Relaxed structures: Fm-3m VH2(111) on I4/mmm WSi2(110)

7 cells of VH2(111) on 3 of WSi2(110), with [12-3] along [001]; the film is strained by +0.3% and −0.4% in the plane and +0.0% along its normal. The learned potential PET-MAD placed the film on the substrate, for up to three pairs of terminations. DFT then relaxed up to 6 Å on each side of the interface, with the rest of the substrate held and the rest of the film rigid, and the same atoms of each slab alone.

The interface (56 H, 36 Si, 28 V and 18 W atoms), relaxed in r2SCAN+rVV10:
138
Lattice="-6.7392 3.917 0 -0.0454 -7.834 0 0 0 35.84" pbc="T T F"
Si -1.142 -7.191 7.114
Si -5.687 -4.552 7.115
Si -1.179 -4.552 7.115
Si -3.374 -3.274 7.114
Si -3.411 -0.635 7.115
Si -5.605 0.643 7.114
W -3.412 -5.875 7.274
W -5.643 -1.958 7.274
W -1.135 -1.958 7.274
Si -2.292 -6.527 9.398
Si -4.537 -5.221 9.397
Si -4.523 -2.61 9.398
Si -0.015 -2.61 9.398
Si -6.768 -1.304 9.397
Si -2.26 -1.304 9.397
W -6.783 -3.915 9.472
W -2.275 -3.915 9.472
W -4.507 0.002 9.472
Si -1.162 -4.565 11.676
Si -3.392 -3.269 11.676
W -5.646 -1.958 11.676
W -1.138 -1.958 11.676
Si -3.393 -0.648 11.676
Si -5.623 0.648 11.676
Si -1.115 0.648 11.676
W -3.37 1.958 11.676
Si -5.624 3.269 11.676
Si -0.035 -5.247 13.919
W -2.279 -3.941 13.942
Si -4.542 -2.627 13.925
Si -0.027 -2.627 13.94
Si -2.251 -1.333 13.949
W -4.521 -0.028 13.949
W -0.006 -0.02 13.945
Si -2.263 1.283 13.938
Si -4.495 2.579 13.938
Si -1.167 -4.601 16.216
Si -3.391 -3.324 16.151
W -5.675 -1.994 16.188
W -1.138 -1.99 16.22
Si -3.389 -0.691 16.211
Si -5.639 0.611 16.25
Si -1.132 0.612 16.223
W -3.388 1.903 16.191
Si -5.646 3.218 16.227
Si -4.515 -2.702 18.23
W -2.355 -3.985 18.402
Si -0.037 -5.246 18.516
Si -2.254 -1.426 18.46
W -4.474 -0.102 18.47
Si -2.274 1.284 18.499
Si -4.531 2.529 18.497
W -6.737 3.904 18.499
Si -0.03 -2.717 18.762
H -2.98 -3.953 20.199
H -6.105 -3.459 20.235
H -4.115 -0.961 20.172
H -2.057 -6.628 20.377
H -0.238 -4.504 20.485
H -1.142 -1.678 20.508
H -5.04 1.619 20.498
V -4.41 -2.79 20.623
V -3.449 -5.642 20.744
V -2.382 -0.476 20.715
V -0.461 -6.178 21.008
V -1.488 -3.339 20.998
V -5.385 -0.016 21.033
V -6.275 2.757 20.978
H -4.671 -4.449 21.44
H -2.835 -2.17 21.408
H -1.845 -5.063 21.517
H -5.584 -1.737 21.509
H -0.828 -0.012 21.533
H -3.7 0.545 21.5
H -6.634 1.112 21.624
H -3.434 -5.629 22.647
H -4.37 -2.821 22.642
H -2.42 -0.564 22.629
H -0.542 -6.162 22.773
H -1.494 -3.368 22.776
H -5.329 -0.032 22.808
H -6.269 2.768 22.772
V -1.844 -5.042 23.313
V -4.694 -4.505 23.29
V -2.769 -2.23 23.263
V -5.653 -1.717 23.315
V -0.812 -0.009 23.308
V -3.712 0.539 23.31
V -6.614 1.097 23.379
H -0.215 -4.514 23.932
H -3.107 -3.906 23.905
H -5.982 -3.392 23.919
H -1.171 -1.682 23.917
H -4.044 -1.134 23.907
H -2.105 1.104 23.904
H -4.983 1.664 23.924
H -1.815 -5.058 25.131
H -4.71 -4.499 25.131
H -2.765 -2.26 25.131
H -5.66 -1.701 25.131
H -0.82 -0.022 25.131
H -3.715 0.538 25.131
H -6.609 1.097 25.131
V -0.204 -4.494 25.721
V -3.099 -3.935 25.721
V -5.993 -3.375 25.721
V -1.154 -1.696 25.721
V -4.049 -1.137 25.721
V -2.104 1.102 25.721
V -4.998 1.661 25.721
H -0.536 -6.171 26.329
H -3.431 -5.611 26.329
H -1.486 -3.373 26.329
H -4.381 -2.813 26.329
H -2.436 -0.575 26.329
H -5.331 -0.016 26.329
H -6.281 2.782 26.329
H -0.204 -4.502 27.545
H -3.098 -3.943 27.545
H -5.993 -3.383 27.545
H -1.153 -1.705 27.545
H -4.048 -1.145 27.545
H -2.103 1.093 27.545
H -4.998 1.653 27.545
V -0.536 -6.176 28.068
V -3.431 -5.616 28.068
V -1.486 -3.378 28.068
V -4.381 -2.818 28.068
V -2.436 -0.58 28.068
V -5.33 -0.021 28.068
V -6.28 2.777 28.068
H -1.817 -5.057 28.839
H -4.711 -4.497 28.839
H -2.766 -2.259 28.839
H -5.661 -1.7 28.839
H -0.821 -0.021 28.839
H -3.716 0.539 28.839
H -6.611 1.098 28.839

The strained slab of Fm-3m VH2(111) alone (56 H and 28 V atoms), relaxed in r2SCAN+rVV10:
84
Lattice="-6.7392 3.917 0 -0.0454 -7.834 0 0 0 22.4" pbc="T T F"
H -0.197 -4.785 6.823
H -3.092 -4.225 6.822
H -5.987 -3.666 6.823
H -1.147 -1.987 6.822
H -4.042 -1.428 6.822
H -2.097 0.811 6.822
H -4.991 1.37 6.823
V -0.53 -6.461 7.643
V -1.48 -3.663 7.643
V -4.375 -3.104 7.643
V -2.43 -0.865 7.643
V -5.324 -0.306 7.643
V -3.38 1.933 7.643
V -6.274 2.492 7.644
H -1.814 -5.338 8.17
H -4.709 -4.778 8.17
H -2.764 -2.54 8.17
H -5.659 -1.98 8.17
H -0.819 -0.301 8.17
H -3.713 0.258 8.17
H -6.608 0.818 8.17
H -0.532 -6.459 9.393
H -1.482 -3.661 9.393
H -4.377 -3.101 9.393
H -2.432 -0.863 9.393
H -5.326 -0.303 9.393
H -3.382 1.935 9.393
H -6.276 2.495 9.393
V -1.816 -5.335 9.995
V -4.71 -4.776 9.995
V -2.765 -2.538 9.995
V -5.66 -1.978 9.995
V -0.82 -0.299 9.995
V -3.715 0.26 9.995
V -6.61 0.82 9.995
H -0.204 -4.773 10.592
H -3.099 -4.214 10.592
H -5.993 -3.654 10.592
H -1.154 -1.975 10.592
H -4.048 -1.416 10.592
H -2.103 0.823 10.592
H -4.998 1.382 10.592
H -1.816 -5.339 11.81
H -4.711 -4.78 11.81
H -2.766 -2.541 11.81
H -5.66 -1.982 11.81
H -0.821 -0.303 11.81
H -3.715 0.257 11.81
H -6.61 0.816 11.81
V -0.205 -4.775 12.4
V -3.1 -4.216 12.4
V -5.994 -3.656 12.4
V -1.155 -1.977 12.4
V -4.049 -1.418 12.4
V -2.104 0.821 12.4
V -4.999 1.38 12.4
H -0.537 -6.452 13.008
H -1.487 -3.654 13.008
H -4.382 -3.095 13.008
H -2.437 -0.856 13.008
H -5.332 -0.297 13.008
H -3.387 1.942 13.008
H -6.281 2.501 13.008
H -0.204 -4.783 14.224
H -3.099 -4.224 14.224
H -5.994 -3.664 14.224
H -1.154 -1.986 14.224
H -4.049 -1.426 14.224
H -2.104 0.812 14.224
H -4.999 1.372 14.224
V -0.537 -6.457 14.747
V -1.487 -3.659 14.747
V -4.381 -3.099 14.747
V -2.436 -0.861 14.747
V -5.331 -0.302 14.747
V -3.386 1.937 14.747
V -6.281 2.496 14.747
H -1.817 -5.338 15.518
H -4.712 -4.778 15.518
H -2.767 -2.54 15.518
H -5.662 -1.981 15.518
H -0.822 -0.302 15.518
H -3.717 0.258 15.518
H -6.612 0.817 15.518
